Relaxed surfaces of Ra2PN2O2H (Pnma)

Miller indices refer to the conventional cell with roughly a = 7.8 Å, b = 5.8 Å, c = 10.5 Å. A slab's termination, or an adsorbate's site, needn't be the most stable one. Unless it was free, the lattice is the bulk crystal's, which may come from another functional.

A (001) slab (4 H, 8 N, 8 O, 4 P and 8 Ra atoms), relaxed in r2SCAN+rVV10:
32
Lattice="5.9332 0 0 0 7.8867 0 0 0 25.1268" pbc="T T F"
H 4.45 3.958 7.916
Ra 1.483 3.759 8.103
O 3.174 1.596 8.372
O 5.726 1.596 8.372
N 4.45 3.821 8.936
P 4.45 2.135 9.123
N 1.483 6.214 9.233
Ra 4.45 6.842 9.15
N 4.45 1.623 10.632
Ra 1.483 1.136 10.659
P 1.483 5.774 10.747
N 1.483 4.112 10.903
O 0.23 6.358 11.545
O 2.737 6.358 11.545
H 1.483 3.766 11.865
Ra 4.45 4.048 11.955
Ra 4.45 0.105 13.172
H 1.483 7.709 13.262
O 0.23 2.415 13.582
O 2.737 2.415 13.582
N 1.483 0.168 14.224
P 1.483 1.83 14.38
Ra 1.483 5.079 14.468
N 4.45 5.566 14.494
N 1.483 2.27 15.894
Ra 4.45 2.899 15.977
P 4.45 6.079 16.003
N 4.45 7.764 16.191
O 3.174 5.539 16.755
O 5.726 5.539 16.755
Ra 1.483 7.703 17.024
H 4.45 0.015 17.211

A (011) slab (12 H, 24 N, 24 O, 12 P and 24 Ra atoms), relaxed in r2SCAN+rVV10 with the first 36 atoms held:
96
Lattice="7.8867 0 0 0 12.0316 0 0 0 30.7834" pbc="T T F"
Ra 3.979 2.46 12.5
Ra 7.851 8.476 12.5
Ra 0.035 3.556 13.122
Ra 3.908 9.572 13.122
N 5.439 4.761 13.805
N 6.391 10.777 13.805
O 6.346 1.375 13.855
O 5.484 7.391 13.855
P 5.826 0.029 14.533
Ra 2.712 5.953 14.48
P 6.004 6.045 14.533
Ra 1.232 11.969 14.48
N 4.163 0.096 14.57
N 7.667 6.111 14.57
O 2.403 2.951 14.748
O 1.541 8.967 14.748
H 3.829 0.937 15.047
H 0.114 6.953 15.047
H 7.773 2.153 15.736
H 4.057 8.168 15.736
O 6.346 0.139 16.036
O 5.484 6.155 16.036
N 0.22 2.994 16.213
N 3.724 9.01 16.213
P 1.883 3.061 16.251
Ra 5.175 3.153 16.303
P 2.061 9.076 16.251
Ra 6.655 9.169 16.303
O 2.403 1.715 16.929
O 1.541 7.73 16.929
N 2.448 4.345 16.979
N 1.495 10.36 16.979
Ra 7.851 5.55 17.662
Ra 3.979 11.566 17.662
Ra 0.035 0.63 18.283
Ra 3.908 6.646 18.283
Ra 4.319 0.468 8.062
Ra 7.511 6.484 8.062
N 6.51 1.576 8.837
O 6.587 4.23 8.835
N 5.32 7.591 8.837
O 5.242 10.246 8.835
H 4.043 3.963 8.868
H 7.787 9.979 8.868
N 4.263 3.064 9.301
N 7.567 9.08 9.301
Ra 1.303 2.788 9.45
P 5.931 2.921 9.426
O 2.049 5.876 9.438
Ra 2.64 8.804 9.45
P 5.899 8.937 9.426
O 1.895 11.892 9.438
H 7.597 5.108 10.605
H 4.233 11.124 10.605
O 6.29 3.017 10.979
P 1.705 5.972 10.983
O 5.54 9.032 10.979
P 2.239 11.987 10.983
Ra 4.998 5.912 11.07
N 0.041 5.958 11.073
Ra 6.832 11.927 11.07
N 3.902 11.973 11.073
O 2.233 4.613 11.632
O 1.71 10.629 11.632
N 1.57 1.215 11.687
N 2.373 7.231 11.687
N 5.513 1.875 19.096
N 6.317 7.891 19.096
O 5.653 4.493 19.152
O 6.177 10.509 19.152
N 7.845 3.148 19.71
Ra 2.888 3.194 19.713
Ra 1.055 9.21 19.713
N 3.985 9.164 19.71
O 2.347 0.073 19.804
P 6.182 3.134 19.801
O 1.596 6.089 19.804
P 5.648 9.15 19.801
H 0.29 3.998 20.179
H 3.654 10.013 20.179
Ra 5.246 0.302 21.334
O 5.838 3.229 21.346
Ra 6.584 6.318 21.334
O 5.992 9.245 21.346
P 1.988 0.169 21.357
P 1.955 6.185 21.357
N 0.319 0.026 21.483
N 3.624 6.042 21.483
N 2.567 1.514 21.947
O 1.299 4.876 21.948
H 3.843 5.143 21.915
N 1.376 7.53 21.947
O 2.644 10.892 21.948
H 0.1 11.159 21.915
Ra 0.376 2.622 22.722
Ra 3.567 8.638 22.722

A (010) slab (8 H, 16 N, 16 O, 8 P and 16 Ra atoms), relaxed in r2SCAN+rVV10 with the first 28 atoms held:
64
Lattice="7.8867 0 0 0 10.467 0 0 0 27.3269" pbc="T T F"
N 1.495 0.601 12.18
Ra 3.979 1.987 12.18
Ra 0.035 3.247 12.18
N 5.439 4.632 12.18
Ra 2.712 6.002 12.18
P 6.004 6.108 12.18
N 7.667 6.184 12.18
H 0.114 7.152 12.18
H 4.057 8.549 12.18
N 3.724 9.516 12.18
P 2.061 9.592 12.18
Ra 6.655 9.699 12.18
O 5.484 6.945 13.434
O 1.541 8.756 13.434
O 6.346 1.711 13.893
O 2.403 3.522 13.893
Ra 1.232 0.768 15.147
P 5.826 0.875 15.147
N 4.163 0.951 15.147
H 3.829 1.918 15.147
H 7.773 3.315 15.147
N 0.22 4.283 15.147
P 1.883 4.359 15.147
Ra 5.175 4.465 15.147
N 2.448 5.835 15.147
Ra 7.851 7.22 15.147
Ra 3.908 8.48 15.147
N 6.391 9.866 15.147
H 4.042 1.288 8.201
O 6.535 1.672 8.166
O 2.591 3.562 8.166
H 0.099 3.945 8.201
N 4.219 0.929 9.142
N 0.276 4.305 9.142
P 5.9 0.735 9.23
Ra 1.227 1.301 9.248
Ra 5.17 3.932 9.248
P 1.956 4.498 9.23
N 2.491 5.991 9.304
Ra 7.882 7.242 9.337
Ra 3.938 8.458 9.337
N 6.434 9.709 9.304
O 6.263 1.498 10.625
O 2.32 3.735 10.625
O 5.517 6.968 10.923
O 1.574 8.733 10.923
O 6.313 1.734 16.404
O 2.369 3.499 16.404
O 5.567 6.732 16.702
O 1.624 8.969 16.702
N 1.452 0.758 18.023
Ra 3.948 2.009 17.99
Ra 0.005 3.225 17.99
N 5.396 4.476 18.023
P 5.93 5.969 18.097
Ra 2.716 6.535 18.079
Ra 6.66 9.166 18.079
P 1.987 9.732 18.097
N 7.611 6.162 18.185
N 3.667 9.538 18.185
H 7.788 6.522 19.126
H 3.845 9.179 19.126
O 5.295 6.905 19.161
O 1.352 8.795 19.161

A (111) slab (12 H, 24 N, 24 O, 12 P and 24 Ra atoms), relaxed in r2SCAN+rVV10 with the first 34 atoms held:
96
Lattice="9.8693 0 0 3.5669 11.4908 0 0 0 28.7001" pbc="T T F"
Ra 3.659 11.396 12.102
Ra 9.777 9.629 12.279
H 8.887 2.559 12.416
Ra 5.798 8.223 12.431
O 2.876 8.496 12.495
Ra 3.059 5.284 12.913
O 1.782 2.537 12.968
N 9.153 3.358 12.998
N 5.238 3.359 13.841
N 6.002 10.835 13.783
P 10.482 3.014 13.94
O 6.028 5.868 13.908
H 2.168 0.308 13.999
P 12.408 8.716 14.038
Ra 8.949 6.096 14.071
O 11.238 7.669 14.32
N 11.956 10.2 14.337
N 7.783 8.868 14.363
O 8.5 11.4 14.38
Ra 7.222 1.482 14.629
H 4.134 7.27 14.701
P 7.331 10.353 14.662
O 10.144 1.71 14.792
P 5.69 4.564 14.76
N 10.934 4.219 14.859
N 3.867 8.234 14.917
N 7.018 4.22 15.702
O 4.52 5.041 15.733
Ra 3.244 2.295 15.787
O 6.993 10.573 16.205
H 7.285 5.019 16.284
Ra 4.071 10.846 16.269
Ra 9.962 9.44 16.421
Ra 6.21 7.673 16.598
H 2.98 4.807 7.826
O 6.289 10.203 8.139
Ra 9.897 0.211 8.191
Ra 9.063 10.388 8.311
N 2.951 5.383 8.665
Ra 6.547 6.869 8.675
O 5.425 4.429 8.86
H 5.958 2.244 9.111
N 6.058 1.28 9.429
O 9.527 8.015 9.62
P 4.197 4.97 9.668
N 8.679 5.477 9.654
P 6.012 10.548 9.659
Ra 2.569 7.943 9.778
N 11.425 10.819 9.8
N 1.936 0.544 9.919
O 8.618 1.834 9.962
O 4.869 9.516 10.056
P 7.416 0.82 10.211
Ra 10.753 3.679 10.211
H 7.622 9.195 10.444
P 9.225 6.696 10.475
N 7.396 10.192 10.521
O 3.712 3.804 10.638
N 4.661 6.227 10.562
N 10.614 6.313 11.336
Ra 6.809 4.101 11.379
O 8.161 7.221 11.534
O 7.137 0.914 11.778
Ra 4.024 1.358 11.79
H 10.854 7.011 12.044
H 5.318 0.567 16.656
Ra 2.278 6.22 16.91
O 9.035 6.664 16.922
O 8.011 0.357 17.166
Ra 9.362 3.477 17.321
N 5.558 1.265 17.365
N 1.641 1.351 18.138
O 2.59 3.774 18.062
P 6.946 0.882 18.225
N 12.342 8.876 18.179
H 12.116 9.873 18.256
Ra 5.418 3.899 18.489
P 8.755 6.758 18.489
O 5 9.553 18.644
O 7.554 5.744 18.738
N 4.367 7.034 18.781
N 8.314 8.25 18.9
Ra 7.3 11.126 18.922
N 7.493 2.101 19.047
P 2.105 2.608 19.032
P 3.858 8.521 19.042
O 10.212 11.054 19.08
N 10.114 6.298 19.271
H 10.214 5.334 19.59
O 10.746 3.149 19.84
Ra 9.625 0.709 20.025
N 3.351 2.195 20.035
Ra 10.675 8.681 20.389
Ra 6.275 7.367 20.509
O 3.58 8.866 20.561
H 3.323 2.771 20.874

A (111) slab (12 H, 24 N, 24 O, 12 P and 24 Ra atoms), relaxed in r2SCAN+rVV10 with the first 34 atoms held:
96
Lattice="9.8693 0 0 3.5669 11.4908 0 0 0 29.0532" pbc="T T F"
Ra 7.226 3.818 12.279
Ra 3.475 2.051 12.455
Ra 9.365 0.645 12.608
H 6.151 6.472 12.593
O 6.443 0.918 12.672
O 8.916 6.449 13.144
Ra 10.193 9.196 13.09
N 6.418 7.27 13.175
N 9.569 3.257 13.959
N 2.502 7.272 14.018
P 7.747 6.927 14.117
O 3.292 9.781 14.084
P 6.105 1.138 14.214
H 9.302 4.221 14.176
Ra 6.214 10.009 14.247
O 4.936 0.091 14.497
N 1.48 1.29 14.539
N 5.653 2.622 14.514
O 2.198 3.822 14.556
P 1.028 2.775 14.839
Ra 4.487 5.394 14.806
P 2.954 8.476 14.936
H 11.268 11.182 14.877
O 7.409 5.623 14.969
N 8.198 8.131 15.036
N 7.434 0.656 15.094
N 4.283 8.133 15.878
O 11.654 8.954 15.909
Ra 10.377 6.207 15.964
O 10.56 2.995 16.381
Ra 7.638 3.268 16.445
H 4.55 8.932 16.46
Ra 3.659 1.862 16.598
Ra 9.777 0.095 16.774
H 10.076 9.384 7.934
O 10.303 3.026 8.291
Ra 10.808 5.96 8.416
Ra 3.083 2.6 8.514
O 12.455 8.384 8.848
N 9.89 8.949 8.837
Ra 3.898 10.832 8.902
H 3.775 6.05 9.05
N 3.377 5.264 9.569
O 3.308 0.29 9.73
P 9.781 3.12 9.79
P 11.265 8.879 9.761
N 5.902 9.31 9.905
Ra 6.196 0.515 9.987
O 8.722 1.968 10.034
N 9.337 4.597 10.181
N 4.991 3.157 10.287
Ra 7.875 7.446 10.431
O 5.784 5.713 10.501
P 4.615 4.675 10.556
N 11.736 10.151 10.608
H 1.377 1.653 10.681
N 1.267 2.671 10.713
O 10.901 7.66 10.728
P 6.516 10.537 10.672
Ra 4.015 7.906 11.529
N 7.887 10.17 11.549
O 5.444 11.165 11.67
O 4.083 4.834 12.058
Ra 11.175 5.219 12.195
H 8.127 10.912 12.21
H 2.573 4.491 16.843
Ra 9.395 10.184 16.859
O 6.618 10.57 16.996
O 5.257 4.239 17.383
N 2.813 5.233 17.504
Ra 6.685 7.498 17.524
N 5.867 1.242 18.34
O 9.669 7.744 18.325
H 5.757 2.26 18.372
P 4.184 4.867 18.381
N 8.834 5.253 18.445
P 6.086 10.728 18.497
Ra 2.826 7.957 18.622
O 4.917 9.691 18.552
N 2.143 0.755 18.766
N 11.233 10.806 18.872
O 8.281 1.945 19.019
Ra 10.807 3.398 19.066
N 4.799 6.093 19.148
P 7.222 0.793 19.263
O 3.826 3.622 19.324
P 9.305 6.524 19.292
N 7.324 10.14 19.484
H 6.926 9.354 20.003
Ra 6.802 4.572 20.151
N 10.68 6.454 20.216
O 8.115 7.02 20.206
Ra 4.051 1.313 20.539
Ra 9.762 9.443 20.637
O 6.7 0.887 20.762
H 10.494 6.02 21.119

A (001) slab (8 H, 16 N, 16 O, 8 P and 16 Ra atoms), relaxed in r2SCAN+rVV10 with the first 40 atoms held:
64
Lattice="5.9332 0 0 0 7.8867 0 0 0 35.5937" pbc="T T F"
O 0.23 6.346 11.658
O 2.737 6.346 11.658
H 1.483 3.829 11.865
Ra 4.45 3.979 11.933
Ra 4.45 0.035 13.193
H 1.483 7.773 13.262
O 0.23 2.403 13.469
O 2.737 2.403 13.469
N 1.483 0.22 14.229
P 1.483 1.883 14.306
Ra 1.483 5.175 14.412
N 4.45 5.439 14.579
N 1.483 2.448 15.781
Ra 4.45 2.712 15.949
P 4.45 6.004 16.055
N 4.45 7.667 16.131
O 3.196 5.484 16.891
O 5.703 5.484 16.891
H 4.45 0.114 17.098
Ra 1.483 7.851 17.167
Ra 1.483 3.908 18.427
H 4.45 4.057 18.495
O 3.196 1.541 18.702
O 5.703 1.541 18.702
P 4.45 2.061 19.539
N 4.45 3.724 19.463
Ra 4.45 6.655 19.645
N 1.483 6.391 19.812
N 4.45 1.495 21.015
Ra 1.483 1.232 21.182
P 1.483 5.826 21.288
N 1.483 4.163 21.364
O 0.23 6.346 22.125
O 2.737 6.346 22.125
H 1.483 3.829 22.332
Ra 4.45 3.979 22.4
Ra 4.45 0.035 23.66
H 1.483 7.773 23.729
O 0.23 2.403 23.936
O 2.737 2.403 23.936
H 4.45 4 7.92
Ra 1.483 3.821 8.131
O 3.168 1.645 8.33
O 5.732 1.645 8.33
N 4.45 3.851 8.939
P 4.45 2.155 9.086
Ra 4.45 6.872 9.192
N 1.483 6.312 9.322
N 4.45 1.602 10.583
Ra 1.483 1.177 10.674
P 1.483 5.811 10.816
N 1.483 4.15 10.899
N 1.483 0.206 24.695
P 1.483 1.868 24.778
Ra 1.483 5.12 24.92
N 4.45 5.545 25.011
N 1.483 2.369 26.272
Ra 4.45 2.928 26.402
P 4.45 6.098 26.508
N 4.45 7.794 26.655
O 3.168 5.588 27.264
O 5.732 5.588 27.264
Ra 1.483 7.764 27.463
H 4.45 0.057 27.674
